Relaxed surfaces of Sr3Se2As2Zn2 (R-3m)

Miller indices refer to the conventional cell with roughly a = 4.3 Å, c = 43.7 Å. A slab's termination, or an adsorbate's site, needn't be the most stable one. Unless it was free, the lattice is the bulk crystal's, which may come from another functional.

A (10-17) slab (8 As, 8 Se, 12 Sr and 8 Zn atoms), relaxed in r2SCAN+rVV10:
36
Lattice="4.2818 0 0 -2.1409 16.9153 0 0 0 26.9717" pbc="T T F"
Se 2.141 12.728 8.423
Zn 0 7.065 8.453
As 2.141 8.283 8.462
Sr 0 10.537 8.48
Sr 0 14.936 8.625
Se 0 0.25 8.699
Sr 2.141 2.444 8.964
As 0 4.752 9.094
Zn 2.141 5.909 9.92
Zn 2.141 8.909 10.924
Sr 2.141 12.458 11.547
As 0 10.16 11.58
Se 0 14.684 11.667
Sr 2.141 16.903 11.826
Se 2.141 2.196 12.027
Sr 0 4.42 12.229
As 2.141 6.727 12.31
Zn 0 7.966 12.945
Zn 0 10.846 14.027
As 2.141 12.085 14.662
Sr 0 14.392 14.742
Se 2.141 16.616 14.944
Sr 2.141 1.909 15.146
Se 0 4.128 15.304
Sr 2.141 6.354 15.425
As 0 8.652 15.392
Zn 2.141 9.903 16.047
Zn 2.141 12.903 17.052
As 0 14.06 17.877
Sr 2.141 16.368 18.008
Se 2.141 1.647 18.272
Sr 0 3.877 18.347
Se 2.141 6.084 18.549
Sr 0 8.275 18.492
As 2.141 10.529 18.509
Zn 0 11.747 18.518

A (0001) slab (2 As, 2 Se, 3 Sr and 2 Zn atoms), relaxed in r2SCAN+rVV10:
9
Lattice="4.2818 0 0 -2.1409 3.7082 0 0 0 28.0765" pbc="T T F"
Zn 0 0 7.934
As 0 2.472 8.267
Sr 2.141 1.236 10.348
Se 0 0 12.192
Sr 0 2.472 14.038
Se 2.141 1.236 15.884
Sr 0 0 17.728
As 0 2.472 19.809
Zn 2.141 1.236 20.142

A (1 0 -1 10) slab (8 As, 8 Se, 12 Sr and 8 Zn atoms), relaxed in r2SCAN+rVV10:
36
Lattice="4.2818 0 0 0 19.08 0 0 0 25.5195" pbc="T T F"
As 0 4.306 7.818
Sr 2.141 1.985 8.017
Se 0 18.81 8.149
Sr 2.141 16.637 8.414
Zn 2.141 5.282 8.451
Se 0 14.397 8.579
Sr 2.141 12.268 8.954
As 0 10.027 9.35
Zn 2.141 8.847 9.524
As 2.141 6.696 10.63
Sr 0 4.345 10.953
Se 2.141 2.174 11.145
Zn 0 7.967 11.205
Sr 0 19.069 11.259
Se 2.141 16.836 11.478
Zn 0 11.037 11.682
Sr 0 14.654 11.685
As 2.141 12.364 12.084
As 0 9.118 13.436
Sr 2.141 6.828 13.834
Zn 2.141 10.446 13.837
Se 0 4.646 14.041
Sr 2.141 2.413 14.26
Zn 2.141 13.516 14.315
Se 0 0.228 14.374
Sr 2.141 17.137 14.567
As 0 14.786 14.89
Zn 0 12.635 15.995
As 2.141 11.456 16.169
Sr 0 9.215 16.566
Se 2.141 7.086 16.94
Sr 0 4.845 17.106
Zn 0 16.2 17.068
Se 2.141 2.672 17.371
Sr 0 0.417 17.503
As 2.141 17.177 17.702
